Relaxed surfaces of Cu4Mn3Si (P-6m2)

Miller indices refer to the conventional cell with roughly a = 5.2 Å, c = 4.2 Å. A slab's termination, or an adsorbate's site, needn't be the most stable one. Unless it was free, the lattice is the bulk crystal's, which may come from another functional.

A (10-10) slab (16 Cu, 12 Mn and 4 Si atoms, net moment 0.7 μB), relaxed in r2SCAN with the first 16 atoms held:
32
Lattice="4.2343 0 0 0 5.2218 0 0 0 31.0673" pbc="T T F"
Cu 0 0 11.701
Si 0 2.611 11.695
Mn 2.117 1.327 12.529
Mn 2.117 3.895 12.529
Cu 0 1.323 14.018
Cu 0 3.899 14.018
Mn 2.117 0 14.762
Cu 2.117 2.611 14.818
Si 0 0 16.25
Cu 0 2.611 16.256
Mn 2.117 1.284 17.084
Mn 2.117 3.938 17.084
Cu 0 1.288 18.572
Cu 0 3.934 18.572
Mn 2.117 2.611 19.317
Cu 2.117 0 19.372
Si 0 0 7.386
Cu 0 2.611 7.448
Mn 2.117 1.27 7.866
Mn 2.117 3.951 7.866
Cu 0 1.268 9.549
Cu 0 3.953 9.549
Mn 2.117 2.611 10.146
Cu 2.117 0 10.248
Cu 0 0 20.811
Si 0 2.611 20.773
Mn 2.117 1.322 21.638
Mn 2.117 3.9 21.638
Cu 0 1.341 23.117
Cu 0 3.881 23.117
Cu 2.117 2.611 23.805
Mn 2.117 0 23.954

A (10-10) slab (16 Cu, 12 Mn and 4 Si atoms, net moment 1 μB), relaxed in r2SCAN with the first 16 atoms held:
32
Lattice="4.2343 0 0 0 5.2218 0 0 0 31.0109" pbc="T T F"
Cu 0 1.288 11.695
Cu 0 3.934 11.695
Mn 2.117 2.611 12.44
Cu 2.117 0 12.495
Cu 0 0 13.933
Si 0 2.611 13.927
Mn 2.117 1.327 14.761
Mn 2.117 3.895 14.761
Cu 0 1.323 16.25
Cu 0 3.899 16.25
Mn 2.117 0 16.994
Cu 2.117 2.611 17.05
Si 0 0 18.482
Cu 0 2.611 18.488
Mn 2.117 1.284 19.316
Mn 2.117 3.938 19.316
Cu 0 1.345 7.451
Cu 0 3.877 7.451
Mn 2.117 0 7.719
Cu 2.117 2.611 7.91
Si 0 0 9.482
Cu 0 2.611 9.532
Mn 2.117 1.275 10.168
Mn 2.117 3.947 10.168
Cu 0 1.294 20.803
Cu 0 3.927 20.803
Mn 2.117 2.611 21.508
Cu 2.117 0 21.573
Cu 0 0 23.042
Si 0 2.611 23.015
Mn 2.117 1.307 23.822
Mn 2.117 3.915 23.822

A (0001) slab (24 Cu, 18 Mn and 6 Si atoms), relaxed in r2SCAN with the first 16 atoms held:
48
Lattice="5.2218 0 0 0 9.1098 0 0 0 24.8659" pbc="T T F"
Mn 0 1.504 11.374
Cu 2.611 1.559 11.374
Mn 1.284 3.825 11.374
Mn 3.938 3.825 11.374
Cu 0 6.114 11.374
Mn 2.611 6.059 11.374
Mn 1.327 8.38 11.374
Mn 3.895 8.38 11.374
Cu 1.323 0.759 13.492
Cu 3.899 0.759 13.492
Si 0 2.991 13.492
Cu 2.611 2.997 13.492
Cu 1.288 5.314 13.492
Cu 3.934 5.314 13.492
Si 2.611 7.546 13.492
Cu 0 7.552 13.492
Mn 0 1.487 7.095
Mn 1.289 3.821 7.08
Mn 3.933 3.821 7.08
Mn 2.611 6.042 7.095
Mn 1.322 8.376 7.08
Mn 3.9 8.376 7.08
Cu 2.611 1.547 7.168
Cu 0 6.102 7.168
Cu 1.32 0.757 9.25
Cu 3.902 0.757 9.25
Cu 1.291 5.311 9.25
Cu 3.931 5.311 9.25
Si 0 3.011 9.272
Cu 2.611 3.01 9.255
Cu 0 7.565 9.255
Si 2.611 7.566 9.272
Mn 0 1.509 15.614
Cu 2.611 1.565 15.616
Mn 1.282 3.84 15.601
Mn 3.94 3.84 15.601
Cu 0 6.12 15.616
Mn 2.611 6.064 15.614
Mn 1.329 8.395 15.601
Mn 3.893 8.395 15.601
Cu 1.308 0.746 17.715
Cu 3.914 0.746 17.715
Si 0 3.022 17.702
Cu 2.611 3.021 17.687
Cu 1.303 5.301 17.715
Cu 3.919 5.301 17.715
Cu 0 7.576 17.687
Si 2.611 7.577 17.702

A (20-21) slab (48 Cu, 36 Mn and 12 Si atoms), relaxed in r2SCAN with the first 32 atoms held:
96
Lattice="9.9492 0 0 -2.7407 10.1363 0 0 0 24.6487" pbc="T T F"
Cu 6.157 0.397 11.141
Si 0.507 2.884 11.135
Cu 5.481 2.889 11.137
Cu 4.787 5.465 11.141
Si -0.864 7.952 11.135
Cu 4.111 7.957 11.137
Cu 1.201 0.384 11.168
Cu -0.169 5.452 11.168
Cu 3.679 1.109 11.505
Mn 8.654 1.06 11.481
Mn 2.983 3.641 11.484
Mn 7.98 3.625 11.517
Mn 7.283 6.128 11.481
Cu 2.309 6.177 11.505
Mn 1.613 8.709 11.484
Mn 6.609 8.694 11.517
Cu 1.877 1.915 13.135
Si 6.852 1.909 13.132
Cu 1.183 4.49 13.139
Cu 0.507 6.983 13.135
Si 5.481 6.977 13.132
Cu -0.188 9.559 13.139
Cu 6.176 4.478 13.165
Cu 4.805 9.546 13.165
Cu 0.075 0.135 13.503
Mn 5.05 0.085 13.478
Mn -0.621 2.667 13.481
Mn 4.376 2.651 13.514
Cu -1.295 5.203 13.503
Mn 3.679 5.153 13.478
Mn -1.992 7.735 13.481
Mn 3.005 7.719 13.514
Mn 1.508 0.543 7.227
Si 7.682 4.874 7.239
Mn 0.138 5.611 7.227
Si 6.312 9.942 7.239
Cu 3.413 2.389 7.284
Cu 8.487 2.364 7.293
Cu 2.711 4.942 7.311
Cu 7.116 7.432 7.293
Cu 2.042 7.457 7.284
Cu 1.34 10.01 7.311
Mn 6.595 0.551 7.404
Mn 5.922 3.018 7.379
Mn 5.225 5.62 7.404
Mn 4.552 8.086 7.379
Cu 0.987 3.118 7.534
Cu -0.383 8.186 7.534
Si 4.123 3.927 9.122
Si 2.753 8.995 9.122
Cu -0.16 1.352 9.163
Cu 4.858 1.41 9.192
Cu -0.849 3.904 9.158
Cu -1.53 6.42 9.163
Cu 3.488 6.478 9.192
Cu -2.219 8.972 9.158
Mn 2.291 2.043 9.457
Cu 7.291 2.082 9.492
Mn 1.605 4.64 9.509
Mn 6.554 4.604 9.503
Mn 0.921 7.111 9.457
Cu 5.921 7.15 9.492
Mn 0.234 9.708 9.509
Mn 5.184 9.672 9.503
Si 3.227 0.93 15.103
Cu 8.202 0.928 15.109
Cu 2.53 3.484 15.064
Cu 7.5 3.512 15.093
Si 1.857 5.998 15.103
Cu 6.832 5.996 15.109
Cu 1.16 8.552 15.064
Cu 6.13 8.58 15.093
Mn 5.721 1.671 15.503
Mn 0.076 4.166 15.516
Cu 5.031 4.207 15.534
Mn 4.351 6.739 15.503
Mn -1.295 9.234 15.516
Cu 3.66 9.275 15.534
Mn 0.783 1.635 15.561
Mn -0.587 6.703 15.561
Cu 3.835 2.49 17.004
Cu 3.175 5.013 17.009
Cu 2.465 7.559 17.004
Cu 1.805 10.081 17.009
Cu 8.877 2.48 17.064
Si 8.129 4.97 17.055
Cu 7.506 7.548 17.064
Si 6.759 10.038 17.055
Cu 1.484 3.202 17.417
Cu 0.114 8.27 17.417
Mn 6.399 3.112 17.515
Mn 5.028 8.18 17.515
Mn 7.103 0.614 17.578
Mn 5.733 5.682 17.578
Mn 2.111 0.636 17.665
Mn 0.741 5.705 17.665

A (11-20) slab (16 Cu, 12 Mn and 4 Si atoms), relaxed in r2SCAN:
32
Lattice="4.2343 0 0 0 9.1098 0 0 0 24.7662" pbc="T T F"
Mn 2.117 5.401 6.917
Cu 0 4.062 7.713
Mn 2.117 2.953 8.308
Cu 0 6.307 8.421
Cu 2.117 7.541 8.483
Si 0 1.697 8.753
Mn 2.117 5.211 9.576
Mn 2.117 0.706 9.69
Cu 0 8.422 9.662
Cu 0 3.786 10.125
Si 0 6.075 10.982
Mn 2.117 7.546 10.997
Cu 2.117 2.875 11.111
Cu 0 1.464 11.224
Mn 2.117 5.162 12.234
Cu 0 8.234 12.218
Mn 2.117 0.606 12.533
Cu 0 3.68 12.549
Cu 0 6.019 13.544
Cu 2.117 7.43 13.657
Si 0 1.521 13.785
Mn 2.117 2.991 13.77
Cu 0 8.341 14.642
Cu 0 3.866 15.106
Mn 2.117 5.259 15.077
Mn 2.117 0.656 15.191
Si 0 6.252 16.014
Cu 0 1.752 16.347
Cu 2.117 2.985 16.285
Mn 2.117 7.507 16.459
Cu 0 8.616 17.054
Mn 2.117 0.845 17.85
